Relaxed structures: I-43d Bi4Si3O12(110) on R-3 MgTiO3(10-14)

1 cell of Bi4Si3O12(110) on 2 of MgTiO3(10-14), with [1-1-1] along [3-2-1-1]; the film is strained by +2.5% and −1.5% in the plane and −0.2% along its normal. The learned potential PET-MAD placed the film on the substrate, for up to three pairs of terminations. DFT then relaxed up to 6 Å on each side of the interface, with the rest of the substrate held and the rest of the film rigid, and the same atoms of each slab alone.

The interface (20 Bi, 28 Mg, 144 O, 15 Si and 28 Ti atoms), relaxed in r2SCAN+rVV10:
235
Lattice="5.0446 7.4233 0 -5.0446 7.4233 0 0 0 51.2" pbc="T T F"
O -3.534 7.556 6.715
O 1.511 7.556 6.715
O 0.624 4.9 7.389
O -0.811 8.598 7.364
O 4.233 8.598 7.364
O 0.624 12.323 7.389
Ti 0.158 6.671 7.691
Ti 0.158 14.094 7.691
Mg 0.089 2.909 7.833
Mg 0.089 10.332 7.833
Ti -2.441 8.147 8.012
Ti 2.603 8.147 8.012
Mg -2.629 4.56 8.276
Mg 2.415 4.56 8.276
O -1.656 6.304 8.329
O 3.389 6.304 8.329
O -3.114 9.949 8.387
O 1.931 9.949 8.387
O -4.042 7.198 9.213
O 1.003 7.198 9.213
O -0.987 3.638 9.356
O -0.987 11.061 9.356
O -1.808 8.381 10.089
O 3.237 8.381 10.089
O 1.683 4.57 10.159
O 1.683 11.993 10.159
Mg -2.502 6.423 10.405
Mg 2.542 6.423 10.405
Ti -2.502 10.054 10.398
Ti 2.542 10.054 10.398
Mg 0.012 0.454 10.849
Mg 0.012 7.877 10.849
Ti 0.001 4.191 10.852
Ti 0.001 11.615 10.852
O 0.852 2.289 11.116
O 0.852 9.713 11.116
O -0.697 5.884 11.176
O -0.697 13.307 11.176
O -1.529 3.225 11.888
O -1.529 10.649 11.888
O -3.506 7.025 12.07
O 1.538 7.025 12.07
O 0.697 4.377 12.805
O -0.842 7.972 12.818
O 4.203 7.972 12.818
O 0.697 11.8 12.805
Mg 0 2.377 13.12
Ti 0 6.082 13.129
Mg 0 9.8 13.12
Ti 0 13.505 13.129
Ti -2.522 7.605 13.55
Ti 2.522 7.605 13.55
Mg -2.522 3.886 13.558
Mg 2.522 3.886 13.558
O -1.681 5.714 13.861
O 3.364 5.715 13.861
O -3.219 9.309 13.874
O 1.826 9.309 13.874
O -4.061 6.661 14.609
O 0.984 6.661 14.609
O -0.984 3.03 14.778
O -0.984 10.453 14.778
O 1.681 3.977 15.526
O -1.826 7.805 15.513
O 3.219 7.805 15.513
O 1.681 11.4 15.526
Mg -2.522 5.805 15.828
Mg 2.522 5.805 15.828
Ti -2.522 9.51 15.837
Ti 2.522 9.51 15.837
Ti 0 3.61 16.258
Mg 0 7.314 16.267
Ti 0 11.033 16.258
Mg 0 14.738 16.267
O 0.842 1.719 16.569
O -0.697 5.314 16.582
O 0.842 9.143 16.569
O -0.697 12.737 16.582
O -1.538 2.666 17.317
O -1.538 10.089 17.317
O -3.506 6.458 17.486
O 1.538 6.458 17.486
O 0.697 3.81 18.221
O -0.842 7.405 18.234
O 4.203 7.405 18.234
O 0.697 11.233 18.221
Mg 0 1.81 18.536
Ti 0 5.515 18.545
Mg 0 9.233 18.536
Ti 0 12.938 18.545
Ti -2.522 7.038 18.966
Ti 2.522 7.038 18.966
Mg -2.522 10.742 18.975
Mg 2.522 10.742 18.975
O -1.68 5.147 19.277
O 3.364 5.147 19.277
O -3.219 8.742 19.29
O 1.826 8.742 19.29
O -4.055 6.086 20.01
O 0.978 6.089 20.022
O -0.997 2.453 20.206
O -0.992 9.904 20.204
O -1.812 7.237 20.931
O 3.2 7.243 20.942
O 1.67 3.404 20.956
O 1.67 10.837 20.951
Mg -2.505 5.226 21.225
Ti -2.505 8.935 21.234
Mg 2.493 5.247 21.286
Ti 2.501 8.938 21.293
Mg -0.024 14.133 21.641
Ti 0.005 2.999 21.656
Mg 0.019 6.732 21.716
Ti -0.004 10.508 21.691
O -4.224 8.544 21.912
O -0.68 4.715 21.975
O 0.811 8.59 21.958
O -0.724 12.2 22.041
O -1.544 9.515 22.708
O -3.525 5.938 22.833
O 3.476 9.507 22.786
O 1.534 5.899 22.948
O 0.649 10.708 23.625
O 0.671 3.117 23.679
O -0.837 6.804 23.738
Mg 0.048 1.155 23.823
O 4.147 6.827 23.783
Ti -0.074 4.84 23.919
Mg -0.028 8.665 23.908
Ti -0.101 12.406 24.046
Ti -2.619 6.488 24.276
Mg -2.454 10.113 24.39
Ti 2.414 6.501 24.514
Mg 2.34 10.216 24.499
O -3.239 8.159 24.637
O 1.783 8.204 24.615
O -1.711 4.55 24.659
O -1.635 11.957 24.747
O 1.018 5.243 25.33
O 1.069 13.121 25.459
O -0.967 9.285 25.568
O 1.027 10.742 26.628
O 2.405 6.773 26.672
Bi 0.135 6.601 26.794
Si -0.293 9.829 26.931
O -0.501 0.88 27.078
Bi -3.624 9.199 27.38
Bi 1.395 12.591 27.568
O -1.273 4.686 27.673
Si 3.537 7.215 27.768
O 0.271 8.561 27.777
O -1.45 10.534 27.828
O -0.66 13.294 28.205
O 0.834 3.281 28.708
O 0.667 5.932 28.771
Si -0.212 4.528 28.879
O -3.138 7.954 29.001
O 2.868 7.832 29.138
Bi -1.712 11.659 29.669
Bi 0.838 8.11 29.947
O 0.375 11.364 30.142
O -0.81 4.256 30.348
Si -2.544 8.178 30.53
O -1.919 9.676 30.725
O -1.362 7.094 30.787
Bi -0.798 1.742 30.891
O 2.127 9.699 31.163
O 1.274 6.533 31.376
Si 1.233 11.039 31.501
O -3.765 8.006 31.606
O -2.931 4.896 31.95
Bi -0.843 5.444 32.138
O 3.07 4.854 32.184
O 3.703 7.451 32.181
Si 2.499 6.371 32.407
O -0.613 2.895 32.726
O 0.355 10.591 32.82
Bi -4.27 6.691 33.317
Bi -1.749 10.401 33.319
O -2.169 6.887 33.814
O 1.907 6.604 33.908
Si -0.022 2.661 34.227
O 0.549 1.143 34.452
O 1.184 3.741 34.452
Bi 1.68 9.158 34.496
O -0.408 8.61 34.686
O -1.232 11.774 34.947
Si -1.289 7.307 35.12
O -1.236 2.88 35.287
O -0.432 5.984 35.55
Bi 1.678 5.456 35.752
O 1.155 10.835 35.818
O 0.616 13.446 35.798
Si -0.017 11.953 36.019
O 1.89 8.024 36.345
O -2.165 7.761 36.42
Bi -1.746 4.21 36.934
Bi -4.272 7.92 36.926
O 0.359 4.05 37.441
O -0.626 11.735 37.514
Si 2.503 8.241 37.84
O 3.673 7.121 38.039
Bi -0.845 9.166 38.107
O 3.14 9.732 38.06
O -2.953 9.694 38.308
O -3.762 6.59 38.573
Si 1.236 3.571 38.734
O 1.276 8.132 38.886
O 2.132 4.865 39.15
O -1.9 4.899 39.387
O -1.412 7.522 39.422
Bi -0.818 12.883 39.373
Si -2.545 6.379 39.641
O -0.538 10.312 39.907
O 0.384 3.185 40.117
Bi 0.754 6.535 40.297
Bi -1.888 2.944 40.591
O 2.812 6.853 40.913
O -3.126 6.497 41.164
Si -0.263 9.97 41.474
O 0.303 8.422 41.698
O -0.788 1.351 41.862
Bi -3.614 9.478 41.867
O 0.991 10.987 41.865
O -1.47 4.298 42.255
Si 3.546 7.358 42.299
O 0.723 5.835 42.442
O -1.571 10.209 42.363
O -0.402 13.678 42.709
Bi -3.555 5.358 42.89
Si -0.177 4.652 43.208
O 0.758 3.341 43.336
O 2.55 7.651 43.552
Bi 0.497 7.494 43.762
O -0.608 5.535 44.482

The strained slab of I-43d Bi4Si3O12(110) alone (20 Bi, 60 O and 15 Si atoms), relaxed in r2SCAN+rVV10:
95
Lattice="5.0446 7.4233 0 -5.0446 7.4233 0 0 0 32" pbc="T T F"
O -0.587 9.113 6.663
Bi 0.556 7.166 7.368
O 2.612 7.023 7.582
O 0.787 11.315 7.802
Si -0.139 9.997 7.929
Bi -3.538 9.292 8.238
O -0.411 1.059 8.533
O -1.522 4.489 8.687
O 0.781 8.829 8.685
Si 3.587 7.3 8.856
O -1.439 10.341 8.88
O 1.02 3.666 9.27
Bi 1.468 12.568 9.3
O -0.709 13.315 9.254
O 0.345 6.231 9.425
Si -0.243 4.687 9.628
O -3.053 8.109 9.914
O 2.808 7.724 10.245
Bi -1.859 11.685 10.541
Bi 0.752 8.085 10.83
O 0.393 11.408 11.024
O -0.579 4.344 11.184
Si -2.546 8.242 11.464
Bi -0.824 1.724 11.747
O -1.415 7.11 11.723
O -1.937 9.738 11.728
O 2.124 9.72 12.021
O 1.261 6.515 12.254
Si 1.244 11.033 12.405
O -3.805 8.014 12.482
O -2.931 4.9 12.827
Bi -0.843 5.449 13.014
O 3.071 4.858 13.06
O 3.703 7.456 13.058
Si 2.499 6.375 13.284
O -0.612 2.899 13.603
O 0.355 10.595 13.696
Bi -4.27 6.695 14.194
Bi -1.749 10.405 14.196
O -2.168 6.891 14.691
O 1.907 6.609 14.785
Si -0.021 2.665 15.103
O 0.549 1.147 15.329
O 1.184 3.745 15.329
Bi 1.68 9.162 15.373
O -0.408 8.614 15.563
O -1.232 11.778 15.824
Si -1.289 7.311 15.997
O -1.236 2.885 16.164
O -0.431 5.988 16.427
Bi 1.678 5.46 16.628
O 1.155 10.839 16.695
O 0.617 13.45 16.675
Si -0.017 11.957 16.896
O 1.89 8.028 17.222
O -2.165 7.766 17.297
Bi -1.745 4.214 17.811
Bi -4.272 7.925 17.803
O 0.36 4.054 18.318
O -0.626 11.739 18.391
Si 2.503 8.245 18.716
O 3.673 7.125 18.916
O 3.14 9.736 18.937
Bi -0.844 9.17 18.983
O -2.953 9.699 19.185
O -3.762 6.594 19.45
Si 1.236 3.575 19.611
O 1.276 8.136 19.762
O 2.132 4.869 20.027
O -1.9 4.904 20.264
O -1.412 7.526 20.299
Bi -0.818 12.887 20.25
Si -2.544 6.383 20.517
O -0.538 10.317 20.784
O 0.385 3.189 20.994
Bi 0.754 6.539 21.174
Bi -1.888 2.948 21.468
O 2.812 6.857 21.79
O -3.126 6.501 22.041
Si -0.263 9.974 22.351
O 0.303 8.426 22.575
O -0.788 1.355 22.739
Bi -3.613 9.483 22.744
O 0.991 10.991 22.742
O -1.47 4.302 23.132
Si 3.547 7.362 23.176
O -1.571 10.213 23.24
O 0.723 5.84 23.319
O -0.402 13.682 23.585
Bi -3.555 5.362 23.767
Si -0.177 4.656 24.085
O 0.758 3.345 24.213
O 2.55 7.655 24.428
Bi 0.497 7.498 24.639
O -0.608 5.539 25.359
